Relaxed structures from a DFT study of Sn on Mo's site at the 1/2⟨111⟩ 71° mixed dislocation in Mo (Im-3m)

They can include metastable forms and reference structures, such as a clean host or a free molecule. Learned potentials proposed many of the starting structures, and made any amorphous part.

The defect in the dipole's cell (Mo608Sn), relaxed in PBEsol with the first 426 atoms held:
609
Lattice="37.2058 0 -0.4518 1.2365 31.0146 0.4354 0 0 8.1315" pbc="T T T"
Mo 36.503 13.11 -0.17
Mo 32.739 15.192 -0.154
Mo 25.064 1.937 -0.149
Mo 32.927 1.933 -0.083
Mo 28.993 4.07 -0.117
Mo 36.82 4.25 -0.085
Mo 21.181 4.267 -0.144
Mo 25.13 6.333 -0.12
Mo 32.86 6.316 -0.112
Mo 17.371 6.608 -0.111
Mo 28.992 8.49 -0.117
Mo 36.648 8.634 -0.127
Mo 21.357 8.67 -0.1
Mo 32.789 10.741 -0.128
Mo 25.204 10.775 -0.101
Mo 28.992 12.929 -0.115
Mo 21.506 13.174 -0.055
Mo 25.257 15.262 -0.067
Mo 13.905 9.036 0.001
Mo 17.725 11.089 -0.047
Mo 21.602 17.72 0.013
Mo 25.364 19.785 -0.009
Mo 10.41 11.468 0.111
Mo 25.914 24.302 0.098
Mo 22.092 26.64 0.133
Mo 6.924 9.01 0.228
Mo 2.95 15.581 0.2
Mo 26.207 28.594 0.22
Mo 22.271 30.952 0.219
Mo 3.434 6.584 0.337
Mo 3.089 11.046 0.273
Mo 30.236 26.26 0.323
Mo 30.23 30.675 0.32
Mo 3.693 2.279 0.429
Mo 7.634 4.643 0.438
Mo 34.261 28.602 0.422
Mo 38.205 30.953 0.424
Mo 34.562 24.32 0.545
Mo 11.747 2.535 0.604
Mo 19.779 2.158 0.719
Mo 15.888 4.507 0.737
Mo 11.963 6.821 0.708
Mo 35.222 15.301 0.719
Mo 35.098 19.82 0.652
Mo 31.366 21.813 0.748
Mo 27.685 1.873 0.775
Mo 35.569 2.031 0.842
Mo 31.592 4.093 0.797
Mo 23.794 4.17 0.767
Mo 27.705 6.286 0.785
Mo 35.445 6.386 0.794
Mo 19.969 6.503 0.786
Mo 31.546 8.502 0.784
Mo 23.896 8.584 0.795
Mo 16.336 8.886 0.841
Mo 27.727 10.72 0.792
Mo 35.31 10.815 0.764
Mo 20.198 10.967 0.831
Mo 31.505 12.939 0.774
Mo 23.987 13.062 0.827
Mo 27.742 15.172 0.808
Mo 31.481 17.376 0.753
Mo 27.792 19.628 0.838
Mo 20.321 15.509 0.894
Mo 24.059 17.587 0.887
Mo 24.305 22.133 0.948
Mo 9.275 9.206 1.041
Mo 12.848 11.391 0.952
Mo 1.182 26.657 0.961
Mo 5.542 11.198 1.137
Mo 1.664 17.777 1.082
Mo 28.678 24.198 1.081
Mo 24.753 26.512 1.052
Mo 20.862 28.861 1.069
Mo 24.936 30.825 1.146
Mo 6.079 6.699 1.244
Mo 1.978 8.735 1.219
Mo 1.771 13.242 1.159
Mo 28.894 28.484 1.185
Mo 2.253 4.361 1.279
Mo 32.871 30.719 1.268
Mo 2.436 0.066 1.365
Mo 6.379 2.417 1.367
Mo 33.007 26.376 1.351
Mo 36.948 28.74 1.36
Mo 10.405 4.759 1.465
Mo 37.551 19.973 1.516
Mo 37.207 24.435 1.452
Mo 18.37 0.067 1.57
Mo 22.428 2.039 1.639
Mo 14.434 2.425 1.569
Mo 37.691 15.438 1.589
Mo 33.953 17.482 1.607
Mo 33.717 22.009 1.561
Mo 30.302 1.872 1.702
Mo 26.396 4.1 1.68
Mo 34.199 4.157 1.712
Mo 18.549 4.379 1.656
Mo 30.28 6.28 1.691
Mo 22.553 6.41 1.687
Mo 14.726 6.717 1.691
Mo 26.442 8.519 1.693
Mo 34.1 8.553 1.686
Mo 18.83 8.77 1.719
Mo 30.258 10.707 1.687
Mo 22.694 10.862 1.719
Mo 26.483 12.975 1.71
Mo 34.012 13.005 1.66
Mo 30.241 15.144 1.683
Mo 30.231 19.551 1.678
Mo 15.277 11.234 1.798
Mo 19.039 13.299 1.776
Mo 22.786 15.382 1.77
Mo 26.517 17.452 1.752
Mo 22.916 19.93 1.836
Mo 26.736 21.983 1.788
Mo 11.562 9.219 1.891
Mo 23.269 24.411 1.9
Mo 7.973 11.368 1.982
Mo 4.231 13.387 2.03
Mo 27.464 26.366 2.005
Mo 23.527 28.731 1.992
Mo 0.83 6.478 2.149
Mo 4.482 8.855 2.097
Mo 0.609 10.919 2.105
Mo 27.591 30.718 2.084
Mo 1.02 2.149 2.216
Mo 4.919 4.491 2.198
Mo 8.834 6.815 2.218
Mo 31.571 28.487 2.169
Mo 35.532 30.827 2.206
Mo 9.07 2.532 2.331
Mo 31.807 24.203 2.282
Mo 35.722 26.528 2.302
Mo 36.159 22.164 2.403
Mo 17.114 2.289 2.507
Mo 13.177 4.653 2.495
Mo 36.503 13.11 2.54
Mo 36.41 17.632 2.47
Mo 32.668 19.651 2.517
Mo 25.064 1.937 2.562
Mo 32.927 1.933 2.628
Mo 28.993 4.07 2.593
Mo 36.82 4.25 2.625
Mo 21.181 4.267 2.567
Mo 25.13 6.333 2.59
Mo 32.86 6.316 2.599
Mo 17.371 6.608 2.6
Mo 28.992 8.49 2.594
Mo 36.648 8.634 2.584
Mo 21.357 8.67 2.61
Mo 32.789 10.741 2.583
Mo 25.204 10.775 2.61
Mo 28.992 12.929 2.596
Mo 32.739 15.192 2.556
Mo 25.257 15.262 2.644
Mo 28.991 17.365 2.607
Mo 29.079 21.8 2.609
Mo 13.905 9.036 2.712
Mo 17.725 11.089 2.663
Mo 21.506 13.174 2.656
Mo 21.602 17.72 2.723
Mo 25.364 19.785 2.702
Mo 2.414 28.87 2.735
Mo 10.41 11.467 2.822
Mo 25.915 24.302 2.808
Mo 22.092 26.64 2.843
Mo 6.924 9.01 2.939
Mo 2.95 15.581 2.911
Mo 26.207 28.594 2.931
Mo 22.271 30.952 2.93
Mo 3.434 6.584 3.047
Mo 3.089 11.046 2.983
Mo 30.236 26.26 3.034
Mo 30.23 30.675 3.031
Mo 3.693 2.279 3.139
Mo 7.634 4.643 3.148
Mo 34.261 28.602 3.132
Mo 38.205 30.953 3.135
Mo 11.747 2.535 3.315
Mo 34.562 24.32 3.256
Mo 19.779 2.158 3.43
Mo 15.888 4.507 3.448
Mo 11.963 6.821 3.419
Mo 35.222 15.301 3.429
Mo 35.098 19.82 3.363
Mo 27.685 1.873 3.485
Mo 31.592 4.093 3.508
Mo 23.794 4.17 3.477
Mo 27.705 6.286 3.495
Mo 35.445 6.386 3.505
Mo 19.969 6.503 3.497
Mo 31.546 8.502 3.495
Mo 23.896 8.584 3.505
Mo 27.727 10.72 3.502
Mo 35.31 10.815 3.475
Mo 20.198 10.967 3.542
Mo 31.505 12.939 3.485
Mo 23.987 13.062 3.537
Mo 27.742 15.172 3.518
Mo 31.481 17.376 3.464
Mo 27.792 19.628 3.548
Mo 31.366 21.813 3.458
Mo 35.569 2.031 3.553
Mo 16.336 8.886 3.552
Mo 20.321 15.509 3.605
Mo 24.059 17.587 3.598
Mo 12.848 11.391 3.662
Mo 24.305 22.133 3.658
Mo 1.182 26.657 3.671
Mo 9.274 9.205 3.752
Mo 5.542 11.198 3.848
Mo 1.664 17.777 3.792
Mo 28.677 24.197 3.791
Mo 24.753 26.512 3.762
Mo 20.862 28.861 3.78
Mo 1.978 8.735 3.929
Mo 1.771 13.242 3.869
Mo 28.894 28.484 3.895
Mo 24.936 30.825 3.857
Mo 2.253 4.361 3.99
Mo 6.079 6.699 3.954
Mo 32.871 30.719 3.978
Mo 2.436 0.066 4.075
Mo 6.379 2.417 4.078
Mo 33.007 26.376 4.062
Mo 36.948 28.74 4.071
Mo 10.405 4.759 4.176
Mo 37.551 19.973 4.227
Mo 37.207 24.435 4.163
Mo 18.37 0.067 4.28
Mo 22.428 2.039 4.349
Mo 14.434 2.425 4.279
Mo 37.691 15.438 4.299
Mo 33.953 17.482 4.318
Mo 33.717 22.009 4.271
Mo 30.302 1.872 4.413
Mo 26.396 4.1 4.39
Mo 34.199 4.157 4.423
Mo 18.549 4.379 4.367
Mo 30.28 6.28 4.402
Mo 22.553 6.41 4.398
Mo 14.726 6.717 4.402
Mo 26.442 8.519 4.404
Mo 34.1 8.553 4.396
Mo 18.83 8.77 4.429
Mo 30.258 10.707 4.397
Mo 22.694 10.862 4.429
Mo 26.483 12.975 4.42
Mo 34.012 13.005 4.37
Mo 30.241 15.144 4.393
Mo 30.231 19.551 4.388
Mo 15.277 11.234 4.509
Mo 19.039 13.299 4.487
Mo 22.786 15.382 4.48
Mo 26.517 17.452 4.462
Mo 22.916 19.93 4.547
Mo 26.736 21.983 4.498
Mo 11.562 9.219 4.602
Mo 23.269 24.411 4.61
Mo 7.973 11.368 4.693
Mo 4.231 13.387 4.741
Mo 27.464 26.366 4.715
Mo 23.527 28.731 4.703
Mo 4.482 8.855 4.808
Mo 0.609 10.919 4.816
Mo 27.591 30.718 4.794
Mo 1.02 2.149 4.926
Mo 4.919 4.491 4.909
Mo 0.83 6.478 4.86
Mo 8.834 6.815 4.928
Mo 31.571 28.487 4.879
Mo 35.532 30.827 4.917
Mo 9.07 2.532 5.041
Mo 31.806 24.204 4.992
Mo 35.722 26.528 5.012
Mo 36.159 22.164 5.113
Mo 17.114 2.289 5.218
Mo 13.177 4.653 5.205
Mo 36.41 17.632 5.18
Mo 32.668 19.651 5.228
Mo 25.064 1.937 5.272
Mo 32.927 1.933 5.338
Mo 28.993 4.07 5.304
Mo 36.82 4.25 5.336
Mo 21.181 4.267 5.277
Mo 25.13 6.333 5.301
Mo 32.86 6.316 5.309
Mo 17.371 6.608 5.31
Mo 28.992 8.49 5.304
Mo 36.648 8.634 5.294
Mo 21.357 8.67 5.321
Mo 32.788 10.741 5.293
Mo 25.204 10.775 5.32
Mo 28.992 12.929 5.307
Mo 36.503 13.11 5.251
Mo 32.739 15.192 5.267
Mo 28.991 17.365 5.318
Mo 29.079 21.8 5.319
Mo 13.905 9.036 5.422
Mo 17.725 11.089 5.374
Mo 21.506 13.174 5.366
Mo 25.257 15.262 5.354
Mo 21.602 17.721 5.434
Mo 25.364 19.785 5.412
Mo 2.414 28.87 5.445
Mo 10.41 11.467 5.532
Mo 25.914 24.302 5.519
Mo 6.924 9.01 5.649
Mo 2.95 15.581 5.621
Mo 22.092 26.64 5.554
Mo 26.207 28.594 5.641
Mo 22.271 30.952 5.64
Mo 3.089 11.046 5.694
Mo 30.235 26.26 5.744
Mo 30.23 30.675 5.741
Mo 3.693 2.279 5.85
Mo 3.434 6.584 5.758
Mo 34.261 28.602 5.843
Mo 38.205 30.953 5.845
Mo 7.634 4.642 5.859
Mo 11.747 2.535 6.025
Mo 34.561 24.32 5.966
Mo 19.779 2.158 6.14
Mo 11.963 6.821 6.129
Mo 35.222 15.301 6.14
Mo 35.098 19.82 6.073
Mo 27.685 1.873 6.196
Mo 31.592 4.093 6.218
Mo 23.794 4.17 6.188
Mo 15.888 4.507 6.158
Mo 27.705 6.286 6.206
Mo 35.445 6.386 6.215
Mo 19.969 6.503 6.207
Mo 31.546 8.502 6.205
Mo 23.896 8.584 6.216
Mo 27.727 10.72 6.213
Mo 35.31 10.815 6.185
Mo 31.505 12.939 6.195
Mo 23.987 13.062 6.248
Mo 27.742 15.172 6.229
Mo 31.481 17.376 6.174
Mo 31.366 21.813 6.169
Mo 35.569 2.031 6.263
Mo 16.336 8.886 6.262
Mo 20.198 10.967 6.252
Mo 20.321 15.509 6.315
Mo 24.059 17.587 6.308
Mo 27.792 19.628 6.259
Mo 12.848 11.39 6.373
Mo 24.305 22.133 6.369
Mo 1.182 26.657 6.382
Mo 9.274 9.206 6.463
Mo 1.664 17.777 6.503
Mo 28.677 24.197 6.502
Mo 24.753 26.512 6.473
Mo 20.862 28.861 6.49
Mo 1.978 8.735 6.64
Mo 5.542 11.198 6.558
Mo 1.771 13.242 6.58
Mo 28.894 28.484 6.606
Mo 24.936 30.826 6.567
Mo 2.253 4.361 6.7
Mo 6.079 6.699 6.665
Mo 32.871 30.719 6.689
Mo 2.436 0.066 6.786
Mo 6.379 2.417 6.789
Mo 33.007 26.376 6.772
Mo 36.948 28.74 6.781
Mo 10.405 4.758 6.887
Mo 37.551 19.973 6.937
Mo 37.207 24.435 6.873
Mo 18.37 0.067 6.991
Mo 14.434 2.425 6.99
Mo 37.691 15.438 7.009
Mo 33.953 17.482 7.028
Mo 33.717 22.009 6.981
Mo 30.302 1.872 7.124
Mo 22.428 2.039 7.06
Mo 26.396 4.1 7.101
Mo 34.199 4.157 7.134
Mo 18.549 4.379 7.078
Mo 30.28 6.28 7.113
Mo 22.553 6.41 7.109
Mo 14.726 6.717 7.113
Mo 26.442 8.519 7.115
Mo 34.1 8.553 7.107
Mo 18.83 8.77 7.14
Mo 30.258 10.707 7.108
Mo 22.694 10.862 7.14
Mo 26.483 12.975 7.131
Mo 34.012 13.005 7.081
Mo 30.241 15.144 7.104
Mo 30.231 19.551 7.098
Mo 15.277 11.234 7.22
Mo 19.039 13.299 7.198
Mo 22.786 15.382 7.191
Mo 26.517 17.452 7.172
Mo 26.736 21.983 7.208
Mo 11.562 9.219 7.313
Mo 22.916 19.93 7.257
Mo 23.269 24.411 7.32
Mo 7.973 11.368 7.404
Mo 27.464 26.366 7.425
Mo 23.527 28.731 7.413
Mo 4.482 8.855 7.519
Mo 0.609 10.919 7.527
Mo 4.231 13.387 7.452
Mo 27.591 30.718 7.504
Mo 1.02 2.149 7.637
Mo 4.919 4.491 7.62
Mo 0.83 6.478 7.571
Mo 8.834 6.815 7.639
Mo 31.571 28.487 7.589
Mo 35.532 30.827 7.627
Mo 31.807 24.204 7.702
Mo 35.722 26.528 7.722
Mo 9.07 2.532 7.752
Mo 36.159 22.164 7.823
Mo 17.114 2.289 7.929
Mo 13.177 4.653 7.916
Mo 36.41 17.632 7.89
Mo 32.668 19.651 7.938
Mo 28.991 17.365 8.028
Mo 29.078 21.8 8.029
Mo 2.414 28.87 8.156
Mo 14.125 13.564 0.038
Mo 17.857 15.635 0.019
Mo 10.399 15.87 0.105
Mo 21.811 22.249 0.07
Mo 6.688 13.536 0.182
Mo 7.769 0.302 0.521
Mo 15.708 0.197 0.643
Mo 16.583 13.429 0.902
Mo 5.071 28.988 0.946
Mo 9.16 13.641 1.036
Mo 12.9 15.843 0.98
Mo 16.657 17.954 0.961
Mo 9.132 18.07 1.011
Mo 20.445 20.051 0.958
Mo 5.328 20.203 1.023
Mo 12.945 20.238 0.972
Mo 1.453 22.284 1.022
Mo 16.757 22.433 0.989
Mo 9.025 22.513 0.977
Mo 20.674 24.516 1.003
Mo 5.193 24.633 0.994
Mo 12.973 24.793 0.975
Mo 9.044 26.934 0.986
Mo 16.849 26.851 1.021
Mo 12.957 29.148 1.013
Mo 5.418 15.716 1.071
Mo 10.411 0.346 1.468
Mo 19.137 17.843 1.843
Mo 11.65 13.651 1.893
Mo 7.902 15.825 1.943
Mo 15.385 15.756 1.854
Mo 11.65 18.072 1.903
Mo 15.452 20.233 1.89
Mo 7.838 20.268 1.916
Mo 19.285 22.349 1.889
Mo 3.993 22.384 1.914
Sn 11.649 22.531 1.904
Mo 7.765 24.711 1.899
Mo 15.527 24.694 1.908
Mo 3.819 26.769 1.873
Mo 19.462 26.753 1.932
Mo 11.649 26.965 1.904
Mo 7.714 29.087 1.872
Mo 15.578 29.083 1.935
Mo 4.137 17.907 1.959
Mo 5.107 0.195 2.292
Mo 13.051 0.302 2.415
Mo 14.124 13.565 2.748
Mo 17.856 15.635 2.729
Mo 10.399 15.871 2.817
Mo 6.628 18.011 2.84
Mo 14.164 18.032 2.793
Mo 2.824 20.1 2.846
Mo 17.951 20.156 2.781
Mo 10.353 20.251 2.84
Mo 21.815 22.249 2.78
Mo 6.53 22.464 2.817
Mo 14.27 22.494 2.832
Mo 2.603 24.541 2.801
Mo 18.092 24.609 2.812
Mo 10.323 24.797 2.833
Mo 6.44 26.864 2.787
Mo 14.251 26.927 2.823
Mo 10.338 29.149 2.796
Mo 6.687 13.533 2.892
Mo 18.214 28.981 2.86
Mo 7.769 0.303 3.232
Mo 15.706 0.194 3.353
Mo 16.582 13.432 3.612
Mo 9.159 13.639 3.746
Mo 12.9 15.842 3.692
Mo 16.657 17.953 3.673
Mo 9.131 18.069 3.727
Mo 20.447 20.051 3.668
Mo 5.328 20.203 3.736
Mo 12.911 20.304 3.702
Mo 1.457 22.283 3.732
Mo 16.759 22.435 3.707
Mo 9.104 22.516 3.708
Mo 20.675 24.516 3.713
Mo 5.193 24.633 3.705
Mo 12.931 24.723 3.706
Mo 9.044 26.936 3.704
Mo 16.85 26.852 3.732
Mo 5.069 28.989 3.656
Mo 12.957 29.148 3.724
Mo 5.418 15.716 3.78
Mo 10.41 0.345 4.179
Mo 11.649 13.652 4.604
Mo 15.386 15.753 4.566
Mo 19.136 17.844 4.555
Mo 11.652 18.078 4.618
Mo 15.445 20.235 4.603
Mo 7.843 20.272 4.631
Mo 19.293 22.349 4.602
Mo 3.99 22.385 4.626
Mo 7.77 24.705 4.614
Mo 15.521 24.692 4.624
Mo 3.821 26.769 4.585
Mo 19.462 26.752 4.643
Mo 11.65 26.958 4.619
Mo 7.71 29.093 4.585
Mo 15.579 29.084 4.647
Mo 7.899 15.819 4.656
Mo 4.138 17.907 4.67
Mo 11.649 22.528 4.677
Mo 5.109 0.192 5.003
Mo 13.051 0.306 5.124
Mo 17.859 15.634 5.438
Mo 14.124 13.562 5.457
Mo 10.397 15.872 5.525
Mo 6.63 18.011 5.548
Mo 14.156 18.047 5.495
Mo 17.952 20.159 5.489
Mo 10.376 20.295 5.53
Mo 21.811 22.248 5.49
Mo 6.547 22.464 5.518
Mo 14.217 22.498 5.523
Mo 2.6 24.542 5.51
Mo 18.091 24.608 5.52
Mo 10.352 24.753 5.525
Mo 6.442 26.866 5.494
Mo 14.242 26.914 5.524
Mo 10.338 29.148 5.505
Mo 6.688 13.536 5.603
Mo 2.822 20.097 5.555
Mo 18.218 28.982 5.568
Mo 7.769 0.304 5.944
Mo 15.705 0.193 6.064
Mo 16.582 13.431 6.323
Mo 12.901 15.844 6.404
Mo 16.654 17.954 6.384
Mo 9.139 18.083 6.44
Mo 20.447 20.049 6.38
Mo 5.328 20.206 6.447
Mo 12.922 20.283 6.411
Mo 1.457 22.283 6.443
Mo 16.74 22.434 6.42
Mo 9.078 22.515 6.418
Mo 20.677 24.517 6.425
Mo 5.194 24.632 6.417
Mo 12.945 24.747 6.415
Mo 9.053 26.921 6.417
Mo 16.848 26.852 6.444
Mo 5.067 28.989 6.369
Mo 12.958 29.147 6.436
Mo 9.16 13.638 6.458
Mo 5.416 15.715 6.493
Mo 10.412 0.345 6.889
Mo 11.65 13.652 7.312
Mo 15.387 15.75 7.274
Mo 19.136 17.843 7.263
Mo 11.647 18.079 7.32
Mo 15.448 20.238 7.305
Mo 7.845 20.269 7.333
Mo 19.288 22.349 7.31
Mo 3.985 22.384 7.333
Mo 11.649 22.529 7.263
Mo 7.772 24.709 7.315
Mo 15.522 24.688 7.325
Mo 3.82 26.769 7.294
Mo 11.646 26.959 7.321
Mo 7.713 29.089 7.292
Mo 7.901 15.823 7.364
Mo 4.137 17.908 7.379
Mo 19.461 26.753 7.352
Mo 15.583 29.089 7.354
Mo 5.109 0.192 7.714
Mo 13.051 0.304 7.836
Mo 14.164 18.034 8.209
Mo 17.952 20.156 8.2
Mo 10.388 20.318 8.24
Mo 6.529 22.465 8.232
Mo 14.19 22.498 8.232
Mo 2.602 24.541 8.223
Mo 18.092 24.61 8.232
Mo 10.365 24.731 8.234
Mo 6.44 26.865 8.207
Mo 14.251 26.93 8.236
Mo 10.338 29.15 8.217
Mo 6.627 18.011 8.26
Mo 2.823 20.099 8.267
Mo 18.216 28.982 8.281

The defect in the perfect supercell (Mo215Sn), relaxed in PBEsol with the first 36 atoms held:
216
Lattice="20.444 0 -0.9035 11.4997 19.9182 0 0 0 8.1315" pbc="T T T"
Mo 7.667 8.853 0
Mo 11.5 11.066 0
Mo 23 13.279 0
Mo 19.166 15.492 0
Mo 10.222 8.853 0.904
Mo 6.389 11.066 0.904
Mo 17.889 13.279 0.904
Mo 21.722 15.492 0.904
Mo 8.944 6.639 1.807
Mo 8.944 11.066 1.807
Mo 20.444 13.279 1.807
Mo 20.444 17.705 1.807
Mo 7.667 8.853 2.711
Mo 11.5 11.066 2.711
Mo 23 13.279 2.711
Mo 19.166 15.492 2.711
Mo 10.222 8.853 3.614
Mo 6.389 11.066 3.614
Mo 17.889 13.279 3.614
Mo 21.722 15.492 3.614
Mo 8.944 6.639 4.518
Mo 8.944 11.066 4.518
Mo 20.444 13.279 4.518
Mo 20.444 17.705 4.518
Mo 7.667 8.853 5.421
Mo 11.5 11.066 5.421
Mo 23 13.279 5.421
Mo 19.166 15.492 5.421
Mo 10.222 8.853 6.325
Mo 6.389 11.066 6.325
Mo 17.889 13.279 6.325
Mo 21.722 15.492 6.325
Mo 8.944 6.639 7.228
Mo 8.944 11.066 7.228
Mo 20.444 13.279 7.228
Mo 20.444 17.705 7.228
Mo 7.667 0 0.001
Mo 3.844 2.214 -0.005
Mo 11.501 2.213 0
Sn 19.166 2.213 0
Mo 7.667 4.426 0.001
Mo 15.318 4.435 0.002
Mo 3.835 6.644 0
Mo 11.498 6.641 0
Mo 19.167 6.654 0.001
Mo 15.333 8.854 0.001
Mo 23 8.855 -0.002
Mo 19.167 11.067 0
Mo 7.666 13.278 0.001
Mo 15.335 13.275 0
Mo 11.5 15.49 0.001
Mo 26.832 15.49 0.002
Mo 15.335 17.702 -0.001
Mo 22.998 17.705 0
Mo 26.818 19.91 0.003
Mo 10.221 0 0.903
Mo 6.387 2.214 0.905
Mo 14.044 2.213 0.91
Mo 2.57 4.436 0.902
Mo 10.222 4.426 0.903
Mo 17.852 4.487 0.932
Mo 6.39 6.64 0.904
Mo 14.054 6.643 0.905
Mo 21.726 6.649 0.906
Mo 17.888 8.855 0.903
Mo 14.053 11.07 0.904
Mo 21.723 11.068 0.903
Mo 10.222 13.278 0.904
Mo 25.553 13.277 0.904
Mo 14.055 15.491 0.903
Mo 10.221 17.691 0.904
Mo 17.891 17.704 0.904
Mo 25.553 17.701 0.905
Mo 14.07 19.91 0.903
Mo 29.353 19.859 0.933
Mo 5.113 0 1.807
Mo 12.775 -0.001 1.809
Mo 20.438 0.01 1.801
Mo 1.346 2.214 1.833
Mo 8.949 2.213 1.807
Mo 16.619 2.213 1.802
Mo 5.112 4.428 1.807
Mo 12.774 4.427 1.809
Mo 20.44 4.418 1.801
Mo 16.605 6.65 1.811
Mo 5.113 8.854 1.807
Mo 12.775 8.856 1.807
Mo 20.445 8.856 1.807
Mo 16.611 11.066 1.808
Mo 24.279 11.068 1.808
Mo 12.778 13.277 1.809
Mo 8.943 15.49 1.809
Mo 16.611 15.491 1.807
Mo 24.275 15.491 1.807
Mo 12.782 17.696 1.81
Mo 28.104 17.695 1.811
Mo 7.67 0 2.711
Mo 3.843 2.214 2.714
Mo 11.497 2.213 2.711
Mo 7.67 4.426 2.711
Mo 15.323 4.43 2.716
Mo 3.836 6.643 2.71
Mo 11.499 6.641 2.712
Mo 19.169 6.651 2.714
Mo 15.329 8.859 2.714
Mo 23.001 8.854 2.71
Mo 19.168 11.066 2.711
Mo 7.665 13.277 2.711
Mo 15.333 13.28 2.711
Mo 11.5 15.491 2.712
Mo 26.829 15.485 2.714
Mo 15.335 17.702 2.711
Mo 22.999 17.704 2.712
Mo 26.823 19.915 2.716
Mo 19.162 2.212 2.772
Mo 6.397 2.213 3.616
Mo 14.062 2.213 3.611
Mo 2.562 4.435 3.617
Mo 10.219 4.429 3.613
Mo 17.881 4.441 3.623
Mo 6.39 6.64 3.615
Mo 14.056 6.643 3.613
Mo 21.721 6.636 3.608
Mo 17.887 8.854 3.612
Mo 14.057 11.067 3.615
Mo 21.723 11.07 3.612
Mo 10.22 13.279 3.615
Mo 25.556 13.28 3.614
Mo 14.056 15.489 3.614
Mo 29.385 15.491 3.613
Mo 10.223 17.695 3.62
Mo 17.89 17.705 3.615
Mo 25.555 17.703 3.613
Mo 14.062 19.912 3.617
Mo 21.719 19.916 3.613
Mo 29.38 19.905 3.625
Mo 5.112 0.002 4.515
Mo 12.775 0.001 4.52
Mo 1.295 2.214 4.524
Mo 8.944 2.213 4.518
Mo 16.594 2.214 4.512
Mo 5.114 4.426 4.516
Mo 12.776 4.425 4.52
Mo 20.453 4.441 4.508
Mo 16.615 6.634 4.523
Mo 5.114 8.855 4.516
Mo 12.774 8.855 4.52
Mo 20.447 8.854 4.52
Mo 16.612 11.07 4.519
Mo 24.277 11.065 4.518
Mo 12.777 13.276 4.517
Mo 16.615 15.49 4.516
Mo 24.274 15.49 4.52
Mo 12.773 17.711 4.513
Mo 28.112 17.709 4.525
Mo 3.826 2.214 5.425
Mo 11.492 2.213 5.419
Mo 19.17 2.216 5.36
Mo 7.669 4.428 5.423
Mo 15.326 4.433 5.419
Mo 3.834 6.642 5.423
Mo 11.499 6.64 5.421
Mo 19.166 6.651 5.417
Mo 15.332 8.856 5.422
Mo 23.004 8.86 5.418
Mo 19.168 11.066 5.42
Mo 7.666 13.275 5.423
Mo 15.332 13.279 5.42
Mo 11.501 15.491 5.423
Mo 26.832 15.491 5.422
Mo 15.333 17.703 5.423
Mo 22.998 17.705 5.421
Mo 11.508 19.905 5.413
Mo 19.169 19.916 5.422
Mo 26.826 19.91 5.419
Mo 10.219 0.001 6.325
Mo 17.893 0.009 6.332
Mo 6.392 2.213 6.325
Mo 14.045 2.213 6.322
Mo 21.713 2.214 6.33
Mo 2.566 4.431 6.32
Mo 10.219 4.426 6.325
Mo 17.895 4.418 6.331
Mo 6.389 6.641 6.324
Mo 14.053 6.643 6.325
Mo 21.729 6.65 6.321
Mo 17.889 8.854 6.323
Mo 14.056 11.065 6.325
Mo 21.723 11.068 6.325
Mo 10.221 13.279 6.325
Mo 25.554 13.277 6.325
Mo 14.06 15.486 6.322
Mo 10.22 17.695 6.322
Mo 17.889 17.704 6.324
Mo 25.553 17.702 6.326
Mo 14.065 19.915 6.32
Mo 5.114 -0.001 7.227
Mo 12.776 -0.001 7.229
Mo 8.94 2.213 7.229
Mo 16.542 2.213 7.203
Mo 5.114 4.427 7.226
Mo 12.775 4.427 7.229
Mo 20.48 4.486 7.2
Mo 16.606 6.649 7.226
Mo 5.114 8.854 7.229
Mo 12.777 8.854 7.229
Mo 20.446 8.855 7.227
Mo 16.611 11.068 7.227
Mo 24.279 11.069 7.229
Mo 12.778 13.279 7.228
Mo 8.943 15.489 7.229
Mo 16.613 15.489 7.229
Mo 24.276 15.491 7.228
Mo 12.783 17.695 7.225
Mo 28.106 17.697 7.227
Mo 11.536 19.858 8.105
